Relaxed structures from a DFT study of interstitial As in ScAl7N8 (Cm)

They can include metastable forms and reference structures, such as a clean host or a free molecule. Learned potentials proposed many of the starting structures, and made any amorphous part.

A periodic cell (Al28AsN32Sc4, charge -2, atomic moments summing to 0.5 μB), relaxed in r2SCAN:
65
Lattice="-5.0116 6.3218 5.4805 5.0116 6.3218 -5.4805 -5.0257 6.3218 -5.484" pbc="T T T"
Al 0.098 10.994 -8.108
N -0.609 9.421 -7.357
Al -2.506 9.42 -7.263
Al -2.396 12.613 -7.319
N -0.516 12.594 -7.301
N -3.215 9.531 -5.553
N 2.273 9.548 -5.503
Sc -4.914 12.621 -5.525
N -2.85 12.621 -5.483
Al -4.929 15.717 -5.5
N -3.03 15.795 -5.484
Sc 0.117 9.265 -5.432
Al -0.66 6.52 -5.322
N 0.932 7.301 -4.809
Al -2.4 10.961 -4.652
N -0.512 11.081 -4.586
Al -2.385 14.25 -4.641
Al -2.943 7.962 -4.489
N -5.576 11.034 -4.474
N -5.542 14.237 -4.503
N -5.452 8.041 -4.437
Al 2.636 8.042 -4.425
N -5.382 17.132 -4.389
N -1.167 8.089 -4.346
Al 0.108 7.811 -2.945
N -3.016 10.966 -2.874
Al 0.035 4.764 -2.775
Al 0.093 11.011 -2.817
N -3.037 14.248 -2.841
N -3.053 4.716 -2.657
N 1.973 4.677 -2.687
Al -4.944 11.095 -2.714
Al -4.97 14.197 -2.729
Al -5.03 7.929 -2.625
N -3.189 7.889 -2.582
N 2.093 7.925 -2.587
Al -2.311 12.61 -2.261
N -0.465 12.649 -2.154
N -0.57 6.327 -1.965
Al -2.387 3.138 -1.853
N -0.506 3.145 -1.896
Al -2.345 9.435 -1.859
N -0.436 9.451 -1.857
N -5.594 9.554 -1.881
Al -7.559 12.629 -1.858
Al -2.468 6.326 -1.837
Al -7.465 9.523 -1.793
N -5.652 12.664 -1.827
As -2.949 12.331 -0.137
Sc -0.314 12.556 -0.056
Al -0.07 3.213 -0.012
Al -4.949 6.304 0.006
N -3.006 6.281 0.011
N -2.789 9.324 -0.001
Sc -4.86 9.678 0.007
N -8.047 12.629 -0.024
Al -2.408 4.756 0.936
Al -2.391 7.798 0.921
N -5.516 7.885 0.876
Al -7.643 11.052 0.97
N -5.781 11.183 1.032
Al -2.193 10.67 1.139
Al -4.905 7.929 2.644
N -3.037 4.721 2.724
N -3.028 7.895 2.709

A periodic cell (Al28AsN32Sc4, charge -2, atomic moments summing to 0.6 μB), relaxed in r2SCAN:
65
Lattice="-5.0116 6.3218 5.4805 5.0116 6.3218 -5.4805 -5.0257 6.3218 -5.484" pbc="T T T"
Al -0.008 11.077 -8.237
N -0.586 9.513 -7.391
Al -2.477 9.499 -7.283
Al -2.4 12.692 -7.327
N -0.51 12.688 -7.344
As -3.728 15.572 -5.85
N -2.836 6.296 -5.452
Al 0.069 6.436 -5.487
Al -4.973 9.538 -5.489
N -3.033 9.487 -5.458
Sc 0.09 9.487 -5.471
N 2.158 9.519 -5.545
N -2.708 12.62 -5.482
Al 0.012 12.583 -5.503
Sc -4.824 13.031 -5.46
Sc -4.943 18.79 -5.462
Al 2.64 7.904 -4.698
Al -2.453 7.919 -4.557
N -5.521 7.961 -4.616
N -5.523 11.099 -4.609
Al -2.432 11.051 -4.566
N -0.585 7.865 -4.488
N -0.562 11.115 -4.514
Al -2.244 14.108 -4.415
N -5.926 17.408 -4.374
N -6.002 14.273 -4.319
N 1.997 7.838 -2.952
Al -4.993 7.912 -2.82
N -3.121 7.911 -2.777
Al -4.996 11.119 -2.828
N -3.123 11.105 -2.79
Al 0.03 11.074 -2.757
Al -5.018 14.266 -2.766
N -3.092 4.812 -2.717
Al 0.035 7.933 -2.682
N -3.071 14.204 -2.696
Al 0.074 4.825 -2.606
N 1.929 4.775 -2.589
Al -7.462 9.494 -2.223
N -5.604 9.512 -2.062
N -0.772 9.544 -1.989
Al -2.43 3.192 -1.916
N -0.644 6.374 -1.896
Al -2.607 9.513 -1.945
N -0.622 12.61 -1.896
N -0.53 3.19 -1.845
Al -2.509 6.383 -1.821
Al -7.423 12.637 -1.822
Al -2.506 12.623 -1.85
N -5.532 12.656 -1.825
N -3.103 6.302 -0.059
N -3.054 12.709 -0.074
Sc -5.163 9.512 0.006
N -2.929 9.519 -0.021
Al -0.929 9.504 0.114
N -7.094 9.537 0.626
Al -2.367 4.816 0.804
Al -2.805 7.829 1.03
Al -2.77 11.185 1.021
N -5.29 7.706 1.063
Al -7.193 11.238 1.106
N -5.262 11.321 1.068
N -3.033 4.837 2.593
Al -4.959 7.878 2.863
N -3.111 7.898 2.922

A periodic cell (Al56AsN64Sc8, charge -3), relaxed in r2SCAN:
129
Lattice="-10.0372 -6.3218 -0.0035 10.0372 -6.3218 0.0035 0.0141 -6.3218 10.9645" pbc="T T T"
Al 0.019 -9.496 0.012
N 1.963 -9.497 0.01
N 6.972 -6.322 0.014
Al 0.019 -3.147 0.012
N 1.963 -3.147 0.01
N -2.937 -6.321 0.113
Al -4.897 -6.322 0.252
Al -2.474 -11.05 0.922
Al 2.541 -11.096 0.942
Al -7.496 -7.869 0.938
Al 2.551 -7.921 0.869
Al 7.564 -7.915 0.926
N 4.439 -7.839 0.928
N 4.439 -4.805 0.928
Al 2.551 -4.723 0.87
N -0.59 -10.982 0.978
N -0.574 -8.023 0.984
Al -2.443 -7.943 0.959
Al -2.442 -4.7 0.959
N -0.574 -4.62 0.984
N -0.589 -1.66 0.978
N -5.622 -7.831 1.055
N -5.622 -4.813 1.055
N 1.955 -7.956 2.642
N 1.956 -4.688 2.642
Al -4.957 -11.061 2.701
N -3.054 -11.056 2.733
Al -10.015 -7.917 2.746
N -3.114 -7.914 2.744
Al 0.05 -7.908 2.737
Al 5.08 -7.905 2.704
N 6.983 -7.909 2.736
N -3.114 -4.73 2.743
Al 0.05 -4.735 2.737
N 1.927 -11.054 2.761
Al 5.023 -11.059 2.765
Al 0.023 -11.047 2.75
N -8.11 -7.911 2.758
Al -5.014 -7.906 2.762
Al 2.639 -6.322 3.311
N 4.482 -6.322 3.433
N -0.667 -6.321 3.535
N -5.552 -9.478 3.61
Al -2.47 -9.475 3.631
N -0.589 -9.466 3.558
N 4.485 -9.487 3.613
Al 7.567 -9.49 3.634
N -5.645 -6.322 3.559
Al -2.515 -6.321 3.555
N -0.589 -3.177 3.557
Al -2.491 -12.643 3.668
N -0.558 -12.643 3.651
Al 2.491 -12.644 3.655
Al -7.461 -9.495 3.674
Al 2.576 -9.469 3.677
Al 5.097 -9.602 5.408
N 7.019 -9.525 5.441
Al -4.94 -9.364 5.405
N -3.019 -9.441 5.438
As 1.773 -6.323 5.38
N -3.023 -12.643 5.462
Al -0.02 -12.643 5.505
N 1.937 -12.644 5.489
N 2.113 -9.532 5.509
N -7.924 -9.433 5.506
Sc 0.055 -9.426 5.517
Sc -4.94 -6.322 5.462
N -2.831 -6.322 5.46
Al -0.551 -6.321 5.492
Sc 0.055 -3.217 5.517
Sc 4.813 -6.322 5.568
Al -2.559 -14.211 6.398
N -0.63 -14.154 6.441
Al 2.545 -14.203 6.413
Al -2.558 -11.076 6.399
N -0.629 -11.132 6.44
Al 2.545 -11.084 6.413
N 4.441 -11.052 6.445
N -5.4 -10.73 6.371
N 4.639 -8.235 6.374
N -5.596 -7.913 6.441
Al 7.496 -11.015 6.473
Al -2.541 -7.95 6.469
N -0.726 -7.857 6.54
N -0.725 -4.785 6.539
Al -7.242 -10.996 6.655
Al 2.796 -7.969 6.66
N -6.277 -12.644 7.428
N -3.099 -14.226 8.233
Al -0.024 -14.203 8.208
N 1.904 -14.191 8.229
Al -5.061 -14.061 8.175
Al -5.061 -11.226 8.175
N -3.099 -11.061 8.233
Al -0.023 -11.084 8.208
N 1.904 -11.097 8.229
Al 10.034 -11.076 8.246
Al 4.99 -11.016 8.222
Al -5.048 -7.949 8.219
Al -0.003 -7.889 8.243
N -8.193 -10.995 8.333
N 6.887 -11.039 8.266
N 1.845 -7.97 8.338
N -3.151 -7.926 8.262
Al -7.286 -12.644 9.031
N -0.667 -12.643 9.023
N -5.7 -9.52 8.985
N 4.338 -9.446 8.988
N -0.685 -6.322 9.03
Al -2.48 -15.774 9.129
Al 2.467 -15.787 9.135
Al -2.589 -12.643 9.147
Al 2.545 -12.644 9.124
N 4.459 -12.643 9.131
Al 7.484 -12.644 9.124
Al -2.48 -9.512 9.129
Al 2.467 -9.501 9.135
N -0.575 -15.786 9.152
N -0.574 -9.501 9.153
N -5.309 -12.644 9.518
Sc -5.035 -15.741 10.9
N -7.949 -12.644 10.949
N 2.047 -12.644 10.945
Sc -5.035 -9.547 10.9
Sc 0.043 -6.321 10.927
N -2.959 -15.799 10.962
Sc -0.05 -12.643 10.955
Al 5.041 -12.644 10.964
N -2.959 -9.488 10.962

A periodic cell (Al56AsN64Sc8, charge -1), relaxed in r2SCAN:
129
Lattice="-10.0372 -6.3218 -0.0035 10.0372 -6.3218 0.0035 0.0141 -6.3218 10.9645" pbc="T T T"
N -2.85 -9.642 0
Sc -4.936 -9.332 0.022
N -7.946 -6.302 -0.004
Al 5.024 -6.32 0.025
N 6.987 -6.339 0.004
Sc -4.955 -3.306 0.041
Al -0.031 -3.171 0.008
N 1.913 -3.165 0.006
Al -5.654 -6.13 0.149
N -4.04 -5.319 0.335
Al -2.454 -11.158 0.939
Al 2.529 -7.899 0.91
Al 7.582 -7.868 0.942
Al 2.528 -4.758 0.908
N 4.432 -4.769 0.94
N -0.549 -11.027 0.996
Al 2.235 -10.956 1.031
Al -7.601 -7.938 0.983
N 4.422 -7.827 0.952
Al -2.517 -4.55 1.016
N -0.624 -4.643 0.99
N -0.559 -1.653 0.999
N -0.496 -8.092 1.051
N -5.768 -7.78 1.056
Al -2.313 -8.285 1.198
N -6.059 -4.577 1.211
N -3.091 -11.097 2.748
Al 5.012 -7.896 2.72
N 6.939 -7.896 2.745
Al -5.029 -4.751 2.723
Al 5.021 -4.751 2.713
Al 0.019 -4.735 2.728
N 1.929 -4.729 2.741
Al -0.068 -11.064 2.803
N -8.152 -7.919 2.8
Al -5.04 -7.867 2.759
N -3.127 -7.947 2.844
Al 0.077 -7.946 2.782
N 1.963 -7.933 2.766
Al 10.034 -7.921 2.772
N -3.093 -4.733 2.832
N 1.785 -11.043 2.879
N 4.388 -6.312 3.526
N -0.647 -3.174 3.535
N -0.7 -9.479 3.562
N -5.671 -6.309 3.567
N -0.525 -6.339 3.648
Al 2.509 -6.323 3.625
Al -2.483 -12.668 3.655
N -0.584 -12.669 3.681
Al 2.478 -12.632 3.654
Al -7.469 -9.493 3.651
N -5.559 -9.49 3.664
Al -2.568 -9.521 3.708
Al 2.592 -9.497 3.668
N 4.495 -9.464 3.704
Al 7.506 -9.485 3.655
Al -2.451 -6.324 3.651
N -2.973 -12.653 5.467
Al 0.035 -12.654 5.501
N 1.985 -12.646 5.517
Sc 5.008 -12.639 5.493
N -7.962 -9.493 5.475
Al -5.021 -9.493 5.521
N -3.078 -9.488 5.51
Sc 0.015 -9.486 5.462
N 2.077 -9.48 5.496
Al 5.043 -9.473 5.525
N 6.99 -9.513 5.473
N -2.961 -6.337 5.474
Al 0.019 -6.335 5.495
N 1.978 -6.327 5.488
Sc 4.987 -6.328 5.475
Sc 0.009 -3.194 5.451
Al -2.461 -14.268 6.318
N -0.576 -14.161 6.419
Al 2.566 -14.246 6.422
N -0.59 -11.154 6.436
Al -7.49 -11.057 6.423
Al -2.478 -11.056 6.362
Al 7.552 -11.093 6.415
Al 2.575 -11.044 6.431
Al -2.488 -7.894 6.42
Al 2.553 -7.919 6.431
N -0.602 -7.824 6.449
N -0.602 -4.851 6.447
N -5.614 -10.982 6.484
N 4.449 -10.961 6.491
N -5.598 -8.001 6.479
N 4.426 -7.987 6.492
N -3.059 -14.313 8.069
N -3.071 -11.036 8.147
Al 0.096 -14.25 8.168
N 1.98 -14.237 8.221
N -8.145 -11.067 8.211
Al 0.1 -11.059 8.183
N 1.987 -11.055 8.234
N 6.949 -11.072 8.227
N -3.089 -7.924 8.22
Al 0.007 -7.904 8.205
N 1.903 -7.905 8.225
Al -0.001 -4.765 8.203
Al -4.978 -14.203 8.256
Al -4.994 -11.075 8.265
Al 5.04 -11.037 8.261
Al -5.002 -7.939 8.256
Al -2.319 -12.672 8.662
N -0.48 -12.657 8.886
N -0.638 -6.335 9.006
Al -2.435 -15.826 9.1
N -0.538 -15.806 9.097
Al 2.516 -15.821 9.134
Al 7.51 -12.661 9.116
Al -7.531 -12.643 9.069
N -5.673 -12.637 9.116
N 4.483 -12.645 9.146
N -5.636 -9.508 9.067
Al -2.429 -9.486 9.119
N -0.516 -9.502 9.105
Al 2.526 -9.468 9.145
N 4.421 -9.456 9.075
Al 2.555 -12.65 9.153
As -3.043 -13.047 10.747
Al -0.007 -15.831 10.943
N 1.871 -15.765 10.924
Sc -0.173 -12.683 10.939
N -2.827 -9.341 10.927
Sc 0.023 -6.35 10.928
N 1.999 -12.643 10.96

A periodic cell (Al56AsN64Sc8, charge +1, atomic moments summing to 1.3 μB), relaxed in r2SCAN:
129
Lattice="-10.0372 -6.3218 -0.0035 10.0372 -6.3218 0.0035 0.0141 -6.3218 10.9645" pbc="T T T"
N -2.966 -9.496 0.003
Al 0.003 -9.49 0.025
N 1.947 -9.499 0.009
Sc 5.009 -9.479 0.009
Al -5.013 -6.322 0.02
N -3.055 -6.322 0.011
Al 5.037 -6.322 0.033
N 6.986 -6.322 0.034
Sc 10.018 -6.322 0.009
Al 0.003 -3.154 0.026
Sc 5.008 -3.166 0.008
N -2.966 -3.148 0.003
N 1.947 -3.146 0.009
Al 2.533 -7.931 0.85
Al 2.532 -4.715 0.85
Al 2.523 -11.083 0.943
Al -7.514 -7.884 0.939
Al -2.494 -7.925 0.922
Al -2.494 -4.719 0.923
Al -2.467 -11.053 0.951
N -0.589 -10.97 1.002
N -0.618 -8.001 0.964
Al 7.571 -7.913 0.954
N -5.635 -7.811 0.971
N 4.41 -7.806 0.996
N -5.636 -4.834 0.971
N 4.409 -4.838 0.996
N -0.618 -4.643 0.965
N -0.588 -1.674 1.001
N 1.918 -7.957 2.637
N 1.918 -4.689 2.638
Al -4.947 -11.062 2.739
Al 4.993 -11.066 2.728
Al -5.044 -7.901 2.725
N -3.149 -7.923 2.719
Al -0.018 -7.916 2.714
Al 5.091 -7.904 2.742
N -3.149 -4.722 2.718
Al -0.018 -4.729 2.715
N -3.063 -11.071 2.758
Al 0.019 -11.043 2.764
N 1.932 -11.046 2.767
Al -10.018 -7.923 2.761
N -8.105 -7.92 2.763
N 6.975 -7.895 2.761
Al 2.684 -6.323 3.109
N -5.646 -6.323 3.545
Al -2.588 -6.322 3.504
N -0.724 -6.322 3.546
N 4.455 -6.322 3.517
Al 2.495 -12.644 3.645
Al -7.462 -9.494 3.649
Al -2.504 -9.477 3.633
N -0.618 -9.463 3.563
Al 7.533 -9.49 3.636
N -0.618 -3.181 3.562
Al -2.456 -12.644 3.679
N -0.535 -12.644 3.665
N -5.555 -9.493 3.652
Al 2.576 -9.473 3.652
N 4.483 -9.473 3.655
As 1.387 -6.329 5.05
N -2.996 -12.644 5.487
Al 0.014 -12.643 5.505
N 1.976 -12.644 5.492
N -7.921 -9.499 5.504
N -3.046 -9.487 5.468
N 2.118 -9.468 5.508
Al 5.078 -9.519 5.484
N 6.992 -9.479 5.471
Al -4.959 -9.447 5.481
Sc 0.019 -9.42 5.503
Sc -4.985 -6.322 5.463
N -2.855 -6.322 5.47
Al -0.897 -6.321 5.516
Sc 4.902 -6.322 5.544
Sc 0.017 -3.223 5.502
N 2.725 -6.322 6.169
Al -2.488 -14.199 6.414
N -0.584 -14.155 6.445
Al 2.557 -14.21 6.417
Al -2.488 -11.088 6.414
N -0.584 -11.131 6.444
Al 2.558 -11.078 6.418
N 4.455 -11.007 6.466
Al 7.445 -10.967 6.51
N -5.43 -10.856 6.53
N 4.609 -8.109 6.533
N -5.583 -7.959 6.463
Al -2.592 -7.998 6.506
N -0.746 -7.853 6.548
N -0.745 -4.79 6.547
Al -7.276 -10.856 6.639
Al 2.764 -8.111 6.644
Al 0.02 -14.215 8.214
N 1.939 -14.211 8.226
Al 0.02 -11.073 8.214
N 1.939 -11.078 8.226
Al 0.012 -7.883 8.248
Al 0.012 -4.761 8.248
Al -4.915 -14.263 8.28
N -3.031 -14.244 8.261
Al 5.004 -14.237 8.258
Al 5.005 -11.051 8.257
N -8.12 -11.033 8.303
Al -4.916 -11.024 8.28
N -3.031 -11.043 8.261
N 6.899 -11.042 8.293
N -3.139 -7.925 8.29
N 1.918 -7.933 8.307
N -0.605 -12.644 9.013
N -5.669 -9.479 9.05
N -0.644 -6.322 9.04
N -0.524 -15.806 9.15
Al -7.454 -12.644 9.129
N -5.527 -12.644 9.129
Al -2.481 -12.644 9.128
Al 2.559 -12.644 9.124
Al 7.507 -12.644 9.146
N 4.368 -9.487 9.052
Al -2.426 -15.806 9.161
Al 2.486 -15.784 9.162
N 4.467 -12.644 9.161
Al -2.426 -9.482 9.161
N -0.523 -9.481 9.15
Al 2.486 -9.504 9.162
N 2.059 -12.645 10.944
N -7.974 -12.644 10.958
Sc -0.02 -12.644 10.954

A periodic cell (Al56AsN64Sc8, charge +3), relaxed in r2SCAN:
129
Lattice="-10.0372 -6.3218 -0.0035 10.0372 -6.3218 0.0035 0.0141 -6.3218 10.9645" pbc="T T T"
Al 0.076 -9.484 0.015
N 2.139 -9.484 0.018
N -7.964 -6.331 0
N 2.074 -6.314 0.003
Al -2.453 -11.036 0.938
Al -7.437 -7.887 0.95
Al -2.453 -7.931 0.939
Al 6.738 -7.865 0.915
Al -3.305 -4.78 0.914
Al 2.578 -11.128 0.962
N -0.544 -10.98 0.967
N -0.544 -7.988 0.967
N -5.582 -7.827 1.006
Al 2.578 -7.839 0.963
N 4.6 -7.756 0.995
N -5.435 -4.89 0.991
Al 2.598 -4.757 0.954
N 4.454 -4.819 1.009
N -0.3 -4.511 1.001
N -0.31 -1.814 1.001
As -1.396 -3.167 1.592
N -3.047 -11.081 2.745
Al 0.059 -11.035 2.736
N -3.047 -7.888 2.747
Al 0.059 -7.932 2.736
Al -4.954 -11.076 2.756
N 1.986 -11.062 2.755
N -8.008 -7.922 2.779
Al -4.953 -7.892 2.756
N 1.985 -7.906 2.755
N 6.859 -7.866 2.811
Al -9.834 -7.822 2.811
N -3.181 -4.783 2.811
Al 0.206 -4.825 2.815
N 2.031 -4.723 2.785
Al 4.951 -11.105 2.856
Al 4.953 -7.865 2.854
N -0.662 -3.163 3.413
N -0.591 -9.484 3.53
N -0.501 -12.643 3.649
Al -2.486 -9.485 3.633
N -5.648 -6.358 3.576
N -0.501 -6.325 3.649
N 4.391 -6.29 3.579
Al -2.432 -12.63 3.655
Al 2.539 -12.647 3.686
Al -7.375 -9.483 3.686
N -5.488 -9.484 3.664
Al 2.556 -9.483 3.684
N 4.471 -9.484 3.697
Al 7.327 -9.485 3.727
Al -2.432 -6.338 3.656
Al 2.54 -6.321 3.686
Sc -0.024 -3.162 5.44
Sc -4.988 -12.639 5.492
N -2.916 -12.647 5.474
Al 0.041 -12.642 5.524
N 1.976 -12.644 5.501
N -7.997 -9.484 5.468
Al -4.949 -9.484 5.503
N -2.998 -9.484 5.489
Sc -0.011 -9.484 5.484
N 2.06 -9.484 5.49
N 6.989 -9.484 5.542
Sc -4.988 -6.329 5.492
N -2.916 -6.321 5.475
Al 0.042 -6.326 5.524
N 1.977 -6.324 5.501
Al 5.019 -9.484 5.559
Al -2.452 -14.201 6.436
Al 2.553 -14.237 6.415
Al -7.484 -11.053 6.411
Al -2.448 -11.077 6.417
Al 2.549 -11.058 6.424
Al 7.586 -11.088 6.439
N -5.602 -10.969 6.436
N -5.602 -7.999 6.436
Al -2.448 -7.891 6.418
Al 2.549 -7.91 6.424
N -0.57 -14.155 6.452
N -0.571 -11.163 6.469
N 4.43 -10.985 6.468
N 4.431 -7.983 6.468
N -0.571 -7.804 6.469
N -0.569 -4.813 6.451
Al -4.947 -14.24 8.2
N -3.046 -14.233 8.233
Al 0.031 -14.206 8.222
N 1.927 -14.194 8.221
N -8.109 -11.096 8.217
Al -4.983 -11.053 8.184
N -3.075 -11.054 8.221
Al 0.042 -11.085 8.212
N 1.947 -11.067 8.238
Al 5.09 -11.051 8.204
N 6.991 -11.057 8.237
Al -4.983 -7.915 8.184
N -3.075 -7.913 8.22
Al 0.042 -7.883 8.212
N 1.947 -7.901 8.238
Al 0.031 -4.762 8.223
N -5.691 -9.484 8.902
Al 2.474 -15.806 9.035
N -0.612 -12.639 9.036
Al 2.627 -9.484 9.04
N 4.476 -9.485 8.987
N -0.612 -6.329 9.037
Al -2.417 -15.806 9.14
N -0.482 -15.806 9.15
Al -7.464 -12.651 9.113
N -5.55 -12.651 9.106
Al 7.537 -12.652 9.107
Al -2.5 -12.638 9.104
Al 2.573 -12.639 9.116
N 4.487 -12.64 9.109
Al -2.479 -9.484 9.12
N -0.524 -9.484 9.143
Sc 4.687 -15.805 10.849
Al 0.384 -9.484 10.773
Al -5.029 -12.758 10.909
N -3.063 -12.685 10.949
Al 5.007 -12.532 10.913
N -3.244 -9.483 10.857
N 2.208 -9.483 10.918
Sc 5.028 -9.485 10.95
N -2.923 -15.805 10.96
Sc -0.022 -12.614 10.962
N 6.973 -12.603 10.951
Sc -0.023 -6.356 10.962

A periodic cell (Al56AsN64Sc8, charge +5), relaxed in r2SCAN:
129
Lattice="-10.0372 -6.3218 -0.0035 10.0372 -6.3218 0.0035 0.0141 -6.3218 10.9645" pbc="T T T"
N -2.919 -9.462 0
N 2.043 -9.474 0.019
N -7.925 -6.322 -0.003
Al -4.963 -6.322 0.014
N -3.006 -6.323 0.004
N -2.918 -3.183 -0.001
N 2.045 -3.172 0.02
Sc 5.049 -3.181 0.002
Sc -4.987 -3.142 -0.002
N 7.179 -6.323 0.124
Al -2.273 -10.961 0.834
Al 7.768 -8.007 0.835
Al 2.589 -11.092 0.942
Al -7.448 -7.874 0.938
Al -2.422 -7.887 0.927
Al -2.421 -4.758 0.927
N -0.469 -10.938 0.975
N -0.516 -7.972 0.975
Al 2.497 -7.961 1.009
N -5.566 -7.83 0.977
N -5.565 -4.814 0.977
N -0.516 -4.672 0.975
Al 2.498 -4.684 1.011
N -0.466 -1.706 0.973
N 4.515 -7.708 1.056
N 4.517 -4.938 1.055
Al 5.903 -6.33 1.468
N -3.141 -11.223 2.702
Al 0.088 -10.991 2.72
N -3.054 -7.888 2.737
Al -4.96 -7.848 2.731
N 6.893 -7.74 2.701
Al -4.96 -4.796 2.731
N -3.054 -4.757 2.736
Al 0.089 -1.653 2.719
N 1.953 -11.07 2.764
N -8.084 -7.897 2.761
Al 0.031 -7.917 2.756
N 1.974 -7.937 2.794
Al 0.03 -4.727 2.755
N 1.97 -4.707 2.795
Al -5.189 -10.964 2.895
Al 4.835 -8.001 2.9
N -0.646 -9.499 3.53
N -5.62 -6.322 3.541
N 4.406 -6.321 3.539
N -0.648 -3.144 3.529
N -0.584 -12.644 3.639
Al 2.553 -12.645 3.648
As -2.403 -12.645 3.691
N 4.482 -9.566 3.709
Al 7.537 -9.557 3.672
Al 2.557 -9.539 3.704
Al -7.478 -9.429 3.7
N -5.554 -9.402 3.705
Al -2.499 -9.41 3.668
Al -2.41 -6.323 3.669
N -0.485 -6.322 3.672
Al 2.461 -6.321 3.682
N -2.958 -12.644 5.394
N 1.983 -12.644 5.485
N -7.981 -9.487 5.487
N -3.033 -9.482 5.482
Sc -0.007 -9.473 5.488
N 2.056 -9.479 5.491
N 7.004 -9.484 5.486
Sc -5.003 -6.322 5.481
N -2.933 -6.322 5.478
Al 0.051 -6.322 5.535
N 2.028 -6.322 5.52
Sc 4.93 -6.322 5.536
Sc -0.006 -3.171 5.486
Al 0.077 -12.644 5.577
Al -4.98 -9.457 5.55
Al 5.057 -9.509 5.554
Al -2.458 -14.262 6.438
Al 2.559 -14.252 6.409
N -0.604 -14.127 6.448
N -0.604 -11.161 6.447
Al 7.589 -11.098 6.447
Al -2.458 -11.026 6.438
Al 2.558 -11.036 6.409
Al -2.448 -7.868 6.444
Al -7.487 -11.036 6.451
N -5.591 -10.954 6.481
N 4.433 -10.98 6.474
N -5.604 -7.985 6.47
N 4.447 -8.011 6.484
Al 2.55 -7.929 6.455
N -0.569 -7.81 6.48
N -0.569 -4.832 6.48
Al -4.975 -14.244 8.247
N -3.064 -14.232 8.218
Al 0.01 -14.229 8.213
N 1.907 -14.249 8.198
Al -9.985 -11.087 8.234
N -3.064 -11.056 8.219
Al 0.01 -11.06 8.213
Al -4.975 -11.044 8.247
N 1.907 -11.04 8.198
Al 5.059 -11.037 8.215
Al -4.978 -7.929 8.211
Al 0.053 -7.879 8.238
N -8.079 -11.08 8.252
N 6.96 -11.059 8.26
N -3.077 -7.908 8.257
N 1.959 -7.887 8.255
Al 2.473 -12.645 8.925
N -0.59 -12.644 9.02
N 4.395 -12.644 9.018
N -5.617 -9.471 9.05
N -0.614 -6.322 9.043
Al -2.418 -15.802 9.12
N -0.507 -15.808 9.145
Al 2.536 -15.812 9.109
Al -7.419 -12.644 9.134
N -5.507 -12.644 9.142
Al -2.484 -12.645 9.117
Al 7.545 -12.644 9.135
Al -2.417 -9.486 9.119
N -0.506 -9.479 9.144
Al 2.536 -9.477 9.109
N 4.42 -9.495 9.052
Al 4.154 -12.643 10.797
Sc -9.962 -12.643 10.938
Sc 0.082 -12.644 10.926
N 2.262 -12.644 10.94
Al 0.107 -15.775 10.957
Al 0.11 -9.515 10.956
